Relaxed structures: MoSeTe on PtTeS

In the stack, the two sheets are strained by up to about 3% to share a cell.

The stack (Mo9Pt7S7Se9Te16), relaxed in r2SCAN+rVV10:
48
Lattice="10.1055 0 0 -5.0527 8.7516 0 0 0 23.6157" pbc="T T F"
Te 2.166 0.416 7.037
Te 8.662 1.668 7.037
Te 5.053 2.917 7.029
Te 1.444 4.168 7.035
Te -2.165 5.418 7.034
Te 4.33 6.668 7.034
Te 0.722 7.918 7.036
Pt 0 -0.001 8.442
Pt 6.495 1.249 8.439
Pt 2.889 2.501 8.438
Pt -0.722 3.753 8.441
Pt 5.776 5.001 8.437
Pt 2.164 6.25 8.441
Pt -1.441 7.502 8.442
S 4.33 0.833 9.626
S 0.731 2.083 9.613
S 7.217 3.338 9.624
S 3.614 4.584 9.627
S 0.004 5.836 9.627
S -3.614 7.075 9.622
S 2.879 8.341 9.619
Te 0.304 2.115 13.147
Te 3.675 2.119 13.131
Te 7.047 2.107 13.134
Te -1.377 5.031 13.129
Te 1.99 5.033 13.129
Te 5.365 5.033 13.127
Te 0.312 7.948 13.127
Te 3.686 7.946 13.14
Te -3.054 7.957 13.137
Mo 0.311 0.169 15.017
Mo 3.681 0.172 15.011
Mo 7.047 0.167 15.012
Mo -1.378 3.088 15.014
Mo 1.994 3.089 15.013
Mo 5.363 3.087 15.009
Mo -3.058 6.005 15.01
Mo 0.309 6.004 15.009
Mo 3.679 6.002 15.01
Se 0.309 2.116 16.639
Se 3.679 2.115 16.636
Se 7.045 2.114 16.637
Se -1.375 5.033 16.636
Se 1.993 5.033 16.636
Se 5.363 5.031 16.635
Se -3.057 7.949 16.637
Se 0.31 7.948 16.636
Se 3.678 7.948 16.638
